Relaxed structures from a DFT study of PH3 adsorbed on β-Si3N4(0001) with 6.0 OH and 6.0 NH per nm²

They can include metastable forms and reference structures, such as a clean host or a free molecule. Learned potentials proposed many of the starting structures, and made any amorphous part.

A slab (H39N60O9PSi45), relaxed in r2SCAN+rVV10 with the first 60 atoms held:
154
Lattice="13.1581 0 0 -6.5791 11.3953 0 0 0 25" pbc="T T F"
H 10.907 0.976 5
H 6.859 1.361 5
H 1.971 1.461 5
H 4.328 4.775 5
H 0.28 5.159 5
H 8.55 5.26 5
H -2.251 8.573 5
H 6.859 8.957 5
H 1.971 9.058 5
H 4.546 1.866 5.36
H -0.657 2.727 5.36
H 9.268 3.005 5.359
H -2.033 5.664 5.36
H 5.922 6.525 5.36
H 2.689 6.803 5.359
H 4.546 9.463 5.36
H -0.657 10.323 5.36
H -3.89 10.602 5.359
N 8.772 0 6.197
Si 10.487 0.212 6.197
Si 7.731 1.379 6.197
Si 1.52 2.207 6.197
N -0.203 2.392 6.197
N 4.609 2.426 6.197
N 8.752 2.779 6.197
N 2.193 3.798 6.197
Si 3.908 4.011 6.197
Si 1.152 5.177 6.197
Si 8.099 6.006 6.197
N -1.97 6.225 6.197
N 6.376 6.191 6.197
N 2.173 6.577 6.197
N -4.386 7.597 6.197
Si -2.672 7.809 6.197
Si 7.731 8.975 6.197
Si 1.52 9.804 6.197
N -0.203 9.989 6.197
N 4.609 10.023 6.197
N -4.406 10.375 6.197
N 4.386 0 7.649
N 10.985 1.02 7.649
N 1.97 1.372 7.649
N 6.782 1.406 7.649
Si 5.059 1.591 7.649
Si -1.152 2.42 7.649
Si 9.251 3.586 7.649
N -2.193 3.799 7.649
N 4.406 4.818 7.649
N 0.203 5.205 7.649
N 8.549 5.171 7.649
Si -1.52 5.389 7.649
Si 5.427 6.218 7.649
Si 2.672 7.384 7.649
N 4.386 7.597 7.649
N -2.173 8.617 7.649
N 1.97 8.969 7.649
N 6.782 9.003 7.649
Si 5.059 9.188 7.649
Si -1.152 10.017 7.649
Si -3.908 11.183 7.649
N 8.772 0.001 9.121
Si 10.492 0.2 9.099
Si 7.739 1.391 9.099
Si 1.505 2.209 9.098
N -0.221 2.399 9.101
N 4.614 2.407 9.101
N 8.768 2.79 9.1
N 2.193 3.798 9.12
Si 3.914 3.995 9.098
Si 1.161 5.189 9.098
Si 8.084 6.008 9.097
N -1.965 6.209 9.102
N 6.358 6.194 9.1
N 2.188 6.588 9.099
N 8.771 7.596 9.114
Si -2.668 7.797 9.1
Si 7.74 8.987 9.097
Si 1.505 9.807 9.096
N -0.221 9.991 9.099
N 4.614 10.007 9.099
N -4.394 10.388 9.1
N 1.943 1.376 10.549
N 4.417 4.791 10.55
N 8.523 5.172 10.546
N 1.957 8.975 10.542
N 6.798 9.025 10.546
N 10.996 0.998 10.55
N 6.8 1.429 10.551
Si 5.079 1.583 10.565
Si -1.164 2.409 10.565
Si 9.245 3.603 10.564
N 0.222 5.229 10.551
Si -1.499 5.393 10.569
Si 5.416 6.202 10.564
Si 2.67 7.403 10.56
N -2.172 8.595 10.553
Si 5.079 9.185 10.562
Si -1.162 9.997 10.565
Si -3.914 11.2 10.564
N -2.192 3.804 10.669
N 4.39 7.596 10.663
N -2.193 11.392 10.664
N -0.151 9.998 11.944
Si 10.473 0.224 12.018
Si 7.728 1.353 12.02
Si 1.538 2.217 12.016
N -0.166 2.421 11.97
N 4.569 2.442 11.971
N 8.758 2.729 11.967
Si 3.893 4.018 12.017
Si 1.156 5.159 12.017
Si 8.117 6.016 12.011
N 6.412 6.212 11.971
N -1.998 6.255 11.983
N 2.184 6.533 11.969
Si -2.687 7.829 12.025
Si 7.73 8.953 12.011
Si 1.541 9.813 12.007
N 4.572 10.043 11.969
N -4.408 10.333 11.97
N 2.195 3.799 12.145
N 8.769 7.595 12.12
N 2.198 11.394 12.153
H 4.106 1.82 12.635
H 9.527 2.64 12.632
H -0.47 3.134 12.633
H -2.474 5.635 12.639
H 2.96 6.433 12.624
H 6.111 6.929 12.631
H 4.105 9.422 12.629
H -3.641 10.241 12.636
H -0.521 10.562 12.703
H 1.87 0.438 13.244
H 11.848 1.401 13.25
H 6.027 1.97 13.247
H 8.456 4.24 13.245
H 5.266 5.2 13.243
H -0.557 5.757 13.233
H 1.891 8.024 13.211
H 6.026 9.55 13.247
O 10.932 1.09 13.323
O 6.758 1.337 13.332
O 2.06 1.387 13.32
O 4.35 4.888 13.32
O 0.176 5.125 13.321
O 8.648 5.189 13.314
O 6.75 8.907 13.316
O 2.081 8.973 13.306
O -2.341 8.701 13.354
H -1.438 8.883 13.652
H 1.061 10.826 15.413
P 0.054 9.843 15.54
H 0.876 8.908 16.211
H -0.508 10.382 16.723

A slab (H39N60O9PSi45), relaxed in r2SCAN+rVV10 with the first 60 atoms held:
154
Lattice="13.1581 0 0 -6.5791 11.3953 0 0 0 25" pbc="T T F"
H 10.907 0.976 5
H 6.859 1.361 5
H 1.971 1.461 5
H 4.328 4.775 5
H 0.28 5.159 5
H 8.55 5.26 5
H -2.251 8.573 5
H 6.859 8.957 5
H 1.971 9.058 5
H 4.546 1.866 5.36
H -0.657 2.727 5.36
H 9.268 3.005 5.359
H -2.033 5.664 5.36
H 5.922 6.525 5.36
H 2.689 6.803 5.359
H 4.546 9.463 5.36
H -0.657 10.323 5.36
H -3.89 10.602 5.359
N 8.772 0 6.197
Si 10.487 0.212 6.197
Si 7.731 1.379 6.197
Si 1.52 2.207 6.197
N -0.203 2.392 6.197
N 4.609 2.426 6.197
N 8.752 2.779 6.197
N 2.193 3.798 6.197
Si 3.908 4.011 6.197
Si 1.152 5.177 6.197
Si 8.099 6.006 6.197
N -1.97 6.225 6.197
N 6.376 6.191 6.197
N 2.173 6.577 6.197
N -4.386 7.597 6.197
Si -2.672 7.809 6.197
Si 7.731 8.975 6.197
Si 1.52 9.804 6.197
N -0.203 9.989 6.197
N 4.609 10.023 6.197
N -4.406 10.375 6.197
N 4.386 0 7.649
N 10.985 1.02 7.649
N 1.97 1.372 7.649
N 6.782 1.406 7.649
Si 5.059 1.591 7.649
Si -1.152 2.42 7.649
Si 9.251 3.586 7.649
N -2.193 3.799 7.649
N 4.406 4.818 7.649
N 0.203 5.205 7.649
N 8.549 5.171 7.649
Si -1.52 5.389 7.649
Si 5.427 6.218 7.649
Si 2.672 7.384 7.649
N 4.386 7.597 7.649
N -2.173 8.617 7.649
N 1.97 8.969 7.649
N 6.782 9.003 7.649
Si 5.059 9.188 7.649
Si -1.152 10.017 7.649
Si -3.908 11.183 7.649
N 8.772 0 9.12
Si 10.492 0.198 9.098
Si 7.74 1.391 9.098
Si 1.507 2.21 9.1
N -0.22 2.396 9.102
N 4.614 2.409 9.1
N 8.767 2.791 9.1
N 2.193 3.8 9.115
Si 3.913 3.997 9.097
Si 1.16 5.189 9.097
Si 8.085 6.007 9.099
N -1.967 6.206 9.1
N 6.359 6.195 9.1
N 2.185 6.59 9.1
N -4.385 7.596 9.121
Si -2.665 7.795 9.1
Si 7.74 8.987 9.097
Si 1.503 9.806 9.098
N -0.222 9.995 9.101
N 4.612 10.005 9.099
N -4.396 10.389 9.099
N 6.799 1.428 10.549
N 4.416 4.794 10.547
N 0.218 5.226 10.547
N 6.795 9.012 10.543
N 10.996 0.992 10.551
N 1.95 1.381 10.552
Si 5.077 1.588 10.564
Si -1.161 2.401 10.568
Si 9.246 3.603 10.565
N 8.523 5.173 10.551
Si -1.502 5.385 10.563
Si 5.415 6.203 10.562
Si 2.662 7.402 10.564
N -2.163 8.591 10.551
N 1.941 8.973 10.55
Si 5.077 9.181 10.561
Si -1.169 10.004 10.565
Si -3.918 11.201 10.565
N 4.384 0.002 10.664
N -2.19 3.795 10.667
N 4.383 7.595 10.663
N -4.422 10.327 11.946
Si 10.468 0.219 12.017
Si 7.73 1.358 12.016
Si 1.542 2.211 12.023
N -0.164 2.404 11.98
N 4.572 2.449 11.97
N 8.758 2.732 11.971
Si 3.888 4.022 12.012
Si 1.15 5.156 12.012
Si 8.116 6.014 12.018
N -2.017 6.243 11.966
N 6.412 6.214 11.969
N 2.174 6.534 11.971
Si -2.691 7.823 12.02
Si 7.727 8.955 12.01
Si 1.534 9.814 12.017
N -0.17 10.017 11.971
N 4.565 10.037 11.969
N 8.771 -0.001 12.145
N 2.192 3.8 12.126
N 8.77 7.596 12.154
H 4.11 1.83 12.637
H 9.528 2.639 12.634
H -0.464 3.124 12.638
H -2.477 5.622 12.632
H 2.945 6.438 12.632
H 6.106 6.929 12.631
H 4.095 9.415 12.627
H -0.476 10.729 12.634
H -3.739 10.348 12.7
H 11.844 1.401 13.237
H 6.024 1.96 13.247
H 5.258 5.2 13.248
H -0.557 5.753 13.246
H 1.87 8.034 13.245
H -1.3 8.989 13.238
H 6.008 9.55 13.221
O 10.929 1.086 13.321
O 6.75 1.32 13.321
H 8.447 4.235 13.252
O 4.339 4.894 13.317
O 0.168 5.111 13.315
O 8.637 5.184 13.324
O -2.212 8.668 13.331
O 6.733 8.908 13.309
O 2.058 8.984 13.32
O 2.111 1.466 13.355
H 1.855 0.561 13.576
H -4.316 8.689 15.415
P -4.365 10.098 15.51
H -5.458 10.118 16.411
H -3.381 10.193 16.524

A slab (H39N60O9PSi45), relaxed in r2SCAN+rVV10 with the first 60 atoms held:
154
Lattice="13.1581 0 0 -6.5791 11.3953 0 0 0 25" pbc="T T F"
H 10.907 0.976 5
H 6.859 1.361 5
H 1.971 1.461 5
H 4.328 4.775 5
H 0.28 5.159 5
H 8.55 5.26 5
H -2.251 8.573 5
H 6.859 8.957 5
H 1.971 9.058 5
H 4.546 1.866 5.36
H -0.657 2.727 5.36
H 9.268 3.005 5.359
H -2.033 5.664 5.36
H 5.922 6.525 5.36
H 2.689 6.803 5.359
H 4.546 9.463 5.36
H -0.657 10.323 5.36
H -3.89 10.602 5.359
N 8.772 0 6.197
Si 10.487 0.212 6.197
Si 7.731 1.379 6.197
Si 1.52 2.207 6.197
N -0.203 2.392 6.197
N 4.609 2.426 6.197
N 8.752 2.779 6.197
N 2.193 3.798 6.197
Si 3.908 4.011 6.197
Si 1.152 5.177 6.197
Si 8.099 6.006 6.197
N -1.97 6.225 6.197
N 6.376 6.191 6.197
N 2.173 6.577 6.197
N -4.386 7.597 6.197
Si -2.672 7.809 6.197
Si 7.731 8.975 6.197
Si 1.52 9.804 6.197
N -0.203 9.989 6.197
N 4.609 10.023 6.197
N -4.406 10.375 6.197
N 4.386 0 7.649
N 10.985 1.02 7.649
N 1.97 1.372 7.649
N 6.782 1.406 7.649
Si 5.059 1.591 7.649
Si -1.152 2.42 7.649
Si 9.251 3.586 7.649
N -2.193 3.799 7.649
N 4.406 4.818 7.649
N 0.203 5.205 7.649
N 8.549 5.171 7.649
Si -1.52 5.389 7.649
Si 5.427 6.218 7.649
Si 2.672 7.384 7.649
N 4.386 7.597 7.649
N -2.173 8.617 7.649
N 1.97 8.969 7.649
N 6.782 9.003 7.649
Si 5.059 9.188 7.649
Si -1.152 10.017 7.649
Si -3.908 11.183 7.649
N 8.772 0.001 9.121
Si 10.492 0.2 9.099
Si 7.739 1.391 9.1
Si 1.505 2.209 9.098
N -0.221 2.4 9.101
N 4.614 2.407 9.102
N 8.768 2.79 9.1
N 2.193 3.798 9.121
Si 3.914 3.995 9.098
Si 1.161 5.189 9.098
Si 8.084 6.008 9.097
N -1.965 6.209 9.103
N 6.358 6.194 9.1
N 2.188 6.588 9.099
N 8.77 7.596 9.114
Si -2.668 7.797 9.1
Si 7.74 8.987 9.096
Si 1.505 9.807 9.096
N -0.221 9.99 9.099
N 4.614 10.007 9.099
N -4.394 10.388 9.099
N 10.997 0.998 10.55
N 1.943 1.376 10.549
N 4.417 4.791 10.55
N 8.522 5.172 10.546
N 1.959 8.975 10.541
N 6.798 9.025 10.545
N 6.8 1.428 10.551
Si 5.08 1.582 10.566
Si -1.164 2.41 10.565
Si 9.244 3.603 10.565
N 0.222 5.23 10.552
Si -1.499 5.393 10.57
Si 5.416 6.201 10.564
Si 2.67 7.403 10.559
N -2.173 8.595 10.553
Si 5.079 9.185 10.561
Si -1.162 9.996 10.566
Si -3.913 11.2 10.564
N -2.192 3.804 10.67
N 4.39 7.596 10.662
N -2.193 11.391 10.664
N -0.149 9.996 11.942
Si 10.474 0.224 12.017
Si 7.728 1.351 12.021
Si 1.538 2.217 12.016
N -0.165 2.422 11.97
N 4.569 2.441 11.972
N 8.757 2.729 11.968
Si 3.894 4.017 12.017
Si 1.157 5.159 12.017
Si 8.116 6.015 12.01
N 6.411 6.211 11.972
N -1.998 6.256 11.985
N 2.185 6.533 11.969
Si -2.688 7.829 12.025
Si 7.73 8.953 12.01
Si 1.542 9.813 12.005
N 4.574 10.043 11.969
N -4.408 10.333 11.97
N 2.196 3.799 12.145
N 8.768 7.594 12.117
N 2.199 11.394 12.152
H 4.107 1.82 12.635
H 9.525 2.64 12.632
H -0.469 3.135 12.633
H -2.476 5.635 12.639
H 2.962 6.431 12.623
H 6.111 6.93 12.63
H 4.105 9.422 12.629
H -3.641 10.241 12.636
H -0.527 10.549 12.706
H 1.87 0.437 13.242
H 11.85 1.402 13.248
H 8.457 4.24 13.244
H 5.266 5.201 13.241
H -0.558 5.757 13.229
H 1.895 8.023 13.205
H 6.026 9.549 13.246
O 10.933 1.091 13.323
O 6.76 1.328 13.334
O 2.06 1.386 13.32
H 6.03 1.964 13.257
O 4.35 4.888 13.32
O 0.176 5.126 13.321
O 8.649 5.189 13.314
O 6.75 8.906 13.316
O 2.084 8.973 13.303
O -2.347 8.706 13.352
H -1.453 8.834 13.704
H 0.941 10.703 15.449
P 0.06 9.605 15.56
H 1.014 8.73 16.128
H -0.498 10.004 16.8
